Relaxed structures: P63/mmc AgAlO2(10-10) on F-43m AlAs(110)

2 cells of AgAlO2(10-10) on 3 of AlAs(110), with [1-210] along [001]; the film is strained by −1.2% and −1.7% in the plane and +0.8% along its normal. The learned potential PET-MAD placed the film on the substrate, for up to three pairs of terminations. DFT then relaxed up to 6 Å on each side of the interface, with the rest of the substrate held and the rest of the film rigid, and the same atoms of each slab alone.

The interface (32 Ag, 59 Al, 27 As and 64 O atoms), relaxed in r2SCAN+rVV10:
182
Lattice="0 5.6672 0 -12.0219 0 0 0 0 51.2" pbc="T T F"
As -10.022 4.08 6.861
As -6.015 4.08 6.861
As -2.008 4.08 6.861
Al -8.018 5.238 7.54
Al -4.011 5.238 7.54
Al -0.003 5.238 7.54
Al -10.018 2.849 8.983
Al -6.01 2.849 8.983
Al -2.003 2.849 8.983
As -8.015 1.425 9.096
As -4.008 1.425 9.096
As -0.001 1.425 9.096
As -10.017 4.222 11.059
As -6.01 4.222 11.059
As -2.003 4.222 11.059
Al -12.02 5.653 11.099
Al -8.013 5.653 11.099
Al -4.006 5.653 11.099
As -8.015 1.417 13.082
As -4.007 1.417 13.082
As 0 1.417 13.082
Al -10.018 2.834 13.082
Al -6.011 2.834 13.082
Al -2.004 2.834 13.082
Al -8.015 0 15.085
Al -4.007 0 15.085
Al 0 0 15.085
As -10.018 4.25 15.085
As -6.011 4.25 15.085
As -2.004 4.25 15.085
As -8.015 1.417 17.089
As -4.007 1.417 17.089
As 0 1.417 17.089
Al -10.018 2.834 17.089
Al -6.011 2.834 17.089
Al -2.004 2.834 17.089
Al -8.017 5.638 19.031
Al -4.005 0.011 19.122
Al -0.006 0.011 19.122
As -2.006 4.231 19.082
As -10.03 4.254 19.087
As -6.003 4.254 19.087
As -8.018 1.469 20.964
Al -10.027 2.848 21.097
Al -6.009 2.849 21.097
Al -2.007 2.762 21.064
As -11.981 1.413 21.17
As -4.056 1.413 21.169
Al -8.02 5.347 22.527
As -2.01 4.435 22.765
Al -11.852 5.473 23.037
Al -4.188 5.474 23.038
As -9.879 4.068 23.202
As -6.16 4.068 23.201
O -11.75 0.117 24.836
O -4.293 0.12 24.837
Ag -2.01 2.842 24.848
Ag -2.01 0.072 25.1
O -11.929 2.848 25.089
O -4.113 2.851 25.092
Al -11.068 4.259 25.816
Al -4.977 4.262 25.816
Al -11.137 1.485 25.906
Al -4.907 1.488 25.907
Ag -8.023 0.037 26.493
Ag -8.023 2.87 26.498
O -10.095 0.041 26.605
O -5.95 0.045 26.603
O -10.068 2.862 26.646
O -5.978 2.866 26.645
O -11.968 1.44 27.545
O -4.08 1.443 27.547
Ag -2.013 1.483 27.479
O -11.961 4.304 27.49
O -4.086 4.307 27.492
Ag -2.013 4.277 27.473
Al -11.012 0.031 28.339
Al -5.036 0.035 28.34
Al -11.012 2.875 28.339
Al -5.037 2.879 28.339
Ag -8.025 1.452 29.101
Ag -8.025 4.284 29.098
O -10.083 1.452 29.16
O -5.966 1.455 29.159
O -10.086 4.287 29.156
O -5.963 4.291 29.156
O -11.966 0.033 29.998
O -4.084 0.037 29.999
Ag -2.014 0.036 29.988
O -11.966 2.872 29.992
O -4.084 2.876 29.993
Ag -2.014 2.871 29.998
Al -11.03 1.453 30.831
Al -5.02 1.457 30.832
Al -11.03 4.286 30.831
Al -5.02 4.291 30.832
O -10.093 0.039 31.666
Ag -8.024 0.026 31.665
O -5.958 0.039 31.666
O -10.093 2.872 31.666
Ag -8.024 2.86 31.665
O -5.958 2.873 31.666
Ag -2.013 1.445 32.507
O -11.968 1.452 32.502
O -4.081 1.46 32.503
O -11.968 4.285 32.502
O -4.081 4.294 32.503
Ag -2.013 4.279 32.507
Al -11.03 0.036 33.336
Al -5.02 0.04 33.337
Al -11.03 2.87 33.336
Al -5.02 2.874 33.337
Ag -8.024 1.443 34.17
O -10.093 1.456 34.171
O -5.958 1.456 34.172
O -10.093 4.289 34.171
Ag -8.024 4.276 34.17
O -5.958 4.289 34.172
O -11.968 0.035 35.007
O -4.081 0.043 35.009
Ag -2.013 0.028 35.012
O -11.968 2.869 35.007
O -4.081 2.877 35.009
Ag -2.013 2.862 35.012
Al -11.03 1.453 35.842
Al -5.02 1.457 35.843
Al -11.03 4.286 35.842
Al -5.02 4.291 35.843
O -10.093 0.039 36.676
Ag -8.024 0.026 36.675
O -5.958 0.039 36.677
O -10.093 2.872 36.676
Ag -8.024 2.86 36.675
O -5.958 2.873 36.677
Ag -2.013 1.445 37.517
O -11.968 1.452 37.513
O -4.081 1.46 37.514
O -11.968 4.285 37.513
O -4.081 4.294 37.514
Ag -2.013 4.279 37.517
Al -11.03 0.036 38.347
Al -5.02 0.04 38.348
Al -11.03 2.87 38.347
Al -5.02 2.874 38.348
Ag -8.024 1.447 39.198
O -10.1 1.453 39.174
O -5.95 1.456 39.174
O -10.1 4.286 39.174
Ag -8.024 4.28 39.198
O -5.95 4.29 39.174
O -11.981 0.036 40.017
O -4.068 0.04 40.018
O -11.981 2.87 40.017
O -4.068 2.873 40.018
Ag -2.013 0.031 40.052
Ag -2.013 2.864 40.052
Al -11.052 1.453 40.841
Al -4.998 1.456 40.841
Al -11.052 4.286 40.841
Al -4.998 4.29 40.841
O -10.087 0.036 41.618
O -5.963 0.039 41.618
O -10.087 2.869 41.618
O -5.963 2.873 41.618
Ag -8.024 0.028 41.73
Ag -8.024 2.862 41.73
Ag -2.014 1.448 42.603
O -11.952 1.453 42.592
O -4.098 1.455 42.593
O -11.952 4.286 42.592
O -4.098 4.289 42.593
Ag -2.014 4.281 42.603
Al -10.835 0.036 43.311
Al -5.215 0.04 43.311
Al -10.835 2.87 43.311
Al -5.215 2.874 43.311
O -10.117 1.452 44.172
O -5.934 1.456 44.172
O -10.117 4.286 44.172
O -5.934 4.289 44.172
Ag -8.025 1.452 44.364
Ag -8.025 4.285 44.364

The strained slab of P63/mmc AgAlO2(10-10) alone (32 Ag, 32 Al and 64 O atoms), relaxed in r2SCAN+rVV10:
128
Lattice="0 5.6672 0 -12.0219 0 0 0 0 33.6" pbc="T T F"
Ag -2.019 0.034 7.037
Ag -2.019 2.868 7.037
O -11.952 0.033 7.216
O -4.108 0.036 7.217
O -11.952 2.867 7.216
O -4.108 2.87 7.217
Al -11.231 1.45 8.076
Al -4.828 1.453 8.077
Al -11.231 4.284 8.076
Al -4.828 4.287 8.077
O -10.108 0.033 8.789
Ag -8.03 0.033 8.771
O -5.952 0.036 8.79
O -10.108 2.866 8.789
Ag -8.03 2.867 8.771
O -5.952 2.87 8.79
Ag -2.019 1.449 9.659
Ag -2.019 4.283 9.659
O -11.979 1.45 9.759
O -4.08 1.454 9.76
O -11.979 4.284 9.759
O -4.08 4.287 9.76
Al -11.013 0.033 10.544
Al -5.047 0.037 10.545
Al -11.013 2.867 10.544
Al -5.047 2.871 10.545
Ag -8.03 1.448 11.335
Ag -8.03 4.282 11.335
O -10.084 1.45 11.362
O -5.976 1.454 11.363
O -10.084 4.284 11.362
O -5.976 4.287 11.363
O -11.966 0.033 12.207
O -4.094 0.037 12.208
Ag -2.019 0.032 12.193
O -11.966 2.867 12.207
O -4.094 2.871 12.208
Ag -2.019 2.865 12.193
Al -11.036 1.45 13.041
Al -5.025 1.455 13.042
Al -11.036 4.284 13.041
Al -5.025 4.288 13.042
O -10.098 0.036 13.876
Ag -8.03 0.024 13.875
O -5.963 0.036 13.877
O -10.098 2.87 13.876
Ag -8.03 2.857 13.875
O -5.963 2.87 13.877
O -11.973 1.449 14.712
Ag -2.018 1.443 14.717
O -4.086 1.458 14.713
O -11.973 4.283 14.712
O -4.086 4.292 14.713
Ag -2.018 4.276 14.717
Al -11.036 0.034 15.546
Al -5.025 0.038 15.547
Al -11.036 2.867 15.546
Al -5.025 2.871 15.547
Ag -8.03 1.44 16.38
O -10.098 1.453 16.381
O -5.963 1.453 16.382
O -10.098 4.287 16.381
Ag -8.03 4.274 16.38
O -5.963 4.287 16.382
O -11.973 0.033 17.218
O -4.086 0.041 17.219
Ag -2.018 0.026 17.222
O -11.973 2.866 17.218
O -4.086 2.875 17.219
Ag -2.018 2.859 17.222
Al -11.036 1.45 18.052
Al -5.025 1.455 18.053
Al -11.036 4.284 18.052
Al -5.025 4.288 18.053
O -10.098 0.036 18.887
Ag -8.03 0.024 18.885
O -5.963 0.036 18.887
O -10.098 2.87 18.887
Ag -8.03 2.857 18.885
O -5.963 2.87 18.887
O -11.973 1.449 19.723
Ag -2.018 1.443 19.727
O -4.086 1.458 19.724
O -11.973 4.283 19.723
O -4.086 4.292 19.724
Ag -2.018 4.276 19.727
Al -11.036 0.034 20.557
Al -5.025 0.038 20.558
Al -11.036 2.867 20.557
Al -5.025 2.871 20.558
Ag -8.029 1.444 21.408
O -10.105 1.45 21.384
O -5.955 1.454 21.384
O -10.105 4.284 21.384
Ag -8.029 4.278 21.408
O -5.955 4.287 21.384
O -11.986 0.034 22.228
O -4.073 0.037 22.229
O -11.986 2.867 22.228
O -4.073 2.871 22.229
Ag -2.018 0.028 22.262
Ag -2.018 2.862 22.262
Al -11.057 1.45 23.051
Al -5.003 1.454 23.051
Al -11.057 4.284 23.051
Al -5.003 4.288 23.051
O -10.092 0.033 23.828
O -5.968 0.037 23.828
O -10.092 2.867 23.828
O -5.968 2.87 23.828
Ag -8.03 0.026 23.94
Ag -8.03 2.859 23.94
Ag -2.019 1.445 24.814
O -11.957 1.45 24.802
O -4.104 1.453 24.803
O -11.957 4.284 24.802
O -4.104 4.287 24.803
Ag -2.019 4.279 24.814
Al -10.84 0.034 25.521
Al -5.22 0.038 25.522
Al -10.84 2.867 25.521
Al -5.22 2.871 25.522
O -10.122 1.45 26.383
O -5.939 1.453 26.383
O -10.122 4.284 26.383
O -5.939 4.287 26.383
Ag -8.03 1.449 26.574
Ag -8.03 4.283 26.574
